Computed properties of Ti6Ga2N (P-3m1)

This crystal was modelled from Ti6Al2N (P-3m1; itself a constructed crystal) by replacing Al by Ga.

Method
r2SCAN: meta-GGA DFT (our DFT code), gave the structure
HSE06: hybrid DFT (our DFT code), relaxed for itself
PBEsol: plane-wave DFT (our DFT code), relaxed for itself
PET-OMat-S: machine-learned potential, relaxed for itself

Computing times, on virtual CPUs of a shared AMD EPYC server
Method | k-points | One run
r2SCAN (our DFT code) | 6×6×7 | 32 s on 1 CPU
r2SCAN (VASP) | 6×6×7 | not given
PBEsol (our DFT code) | 6×6×7 | 15 s on 1 CPU
r2SCAN+D3(BJ)-ATM (our DFT code) | 6×6×7 | 21 s on 1 CPU
HSE12s (our DFT code) | 6×6×7 | 39 s on 6 CPUs
HSE06 (our DFT code) | 6×6×7 | 36 s on 6 CPUs
PET-OMat-S | n/a | under 1 s on 1 CPU
One run is the wall time to compute the 9-atom cell from scratch, at fixed geometry with those k-points, plus any analysis of its bands, orbitals and charges, which differs between methods.

HSE06 tends to make a metal's bands too wide and its moments too large, so a GGA is often nearer to measurement. The density of states is a broadened average over interpolated bands, and can be 20% or more from the value at the Fermi level itself.

Structure
The crystal is trigonal (P-3m1). Its primitive cell in extended XYZ format, in Å:
9
Lattice="5.7241 0 0 -2.862 4.9572 0 0 0 4.6775" pbc="T T T"
N 0 0 0
Ga 0 3.305 3.523
Ga 2.862 1.652 1.154
Ti -1.411 4.119 1.204
Ti 4.273 0.838 3.474
Ti 0 1.676 1.204
Ti 2.862 3.281 3.474
Ti 1.411 4.119 1.204
Ti 1.451 0.838 3.474

Stability
At 0 K, PBEsol finds almost no stiffness against one strain.

Properties
Property | r2SCAN | HSE06 | PBEsol | PET-OMat-S
Formation energy (eV/atom) | −0.784 | −0.748 | −0.778 | −0.734
Volume per atom (Å³) | 14.75 | 14.65 | 14.40 | 14.90
Bulk modulus (GPa) | n/a | n/a | n/a | 132
Density of states at E_F (states/eV per atom) | 0.94 | 0.69 | 1.06 | n/a
Highest phonon at Γ (cm⁻¹) | n/a | n/a | 597 | 566

It has no band gap in r2SCAN, and the states at the Fermi level are mainly Ti d. It has none in HSE12s or HSE06 either.